Relaxed point defects in ZrTiN2 (P63/mmc)

Each is one defect in a periodic cell, named by the atoms that it adds and removes. Nearby atoms may have rearranged, and its site needn't be the most stable one. Unless it was free, the lattice is the bulk crystal's, which may come from another functional.

One interstitial H atom (HN28Ti14Zr14), relaxed in r2SCAN with the lattice free:
57
Lattice="6.2244 5.3905 0 1.5561 -8.0857 0 0 0 -10.4057" pbc="T T T"
N 1.523 -6.307 -9.105
N 3.106 -3.567 -9.105
N 6.208 -3.601 -9.09
N 1.55 -0.892 -9.09
N 4.661 -0.902 -9.087
N 3.131 1.778 -9.105
N 6.226 1.788 -9.09
H 3.105 -5.394 -7.796
Ti 1.552 -4.495 -7.796
Ti 4.66 -4.498 -7.796
Ti 3.104 -1.787 -7.796
Ti 6.206 -1.808 -7.796
Ti 1.548 0.897 -7.796
Ti 4.674 0.889 -7.796
Ti 6.217 3.59 -7.796
N 1.523 -6.307 -6.486
N 3.106 -3.567 -6.486
N 6.208 -3.601 -6.501
N 1.55 -0.892 -6.501
N 4.661 -0.902 -6.505
N 3.131 1.778 -6.486
N 6.226 1.788 -6.501
Zr 3.105 -5.394 -5.159
Zr 1.546 -2.694 -5.186
Zr 4.663 -2.693 -5.182
Zr 3.109 -0.008 -5.182
Zr 6.212 -0.005 -5.182
Zr 4.667 2.692 -5.186
Zr 6.215 5.382 -5.186
N 1.548 -4.494 -3.88
N 4.663 -4.496 -3.88
N 3.104 -1.802 -3.877
N 6.22 -1.8 -3.877
N 1.548 0.894 -3.88
N 4.66 0.897 -3.877
N 6.217 3.59 -3.876
Ti 1.548 -6.293 -2.593
Ti 3.105 -3.596 -2.593
Ti 6.217 -3.598 -2.593
Ti 1.549 -0.901 -2.593
Ti 4.661 -0.902 -2.593
Ti 3.107 1.793 -2.593
Ti 6.219 1.793 -2.593
N 1.548 -4.494 -1.306
N 4.663 -4.496 -1.306
N 3.104 -1.802 -1.309
N 6.22 -1.8 -1.309
N 1.548 0.894 -1.306
N 4.66 0.897 -1.309
N 6.217 3.59 -1.31
Zr 3.105 -5.394 -0.027
Zr 1.546 -2.694 0
Zr 4.663 -2.693 -0.004
Zr 3.109 -0.008 -0.004
Zr 6.212 -0.005 -0.004
Zr 4.667 2.692 0
Zr 6.215 5.382 0
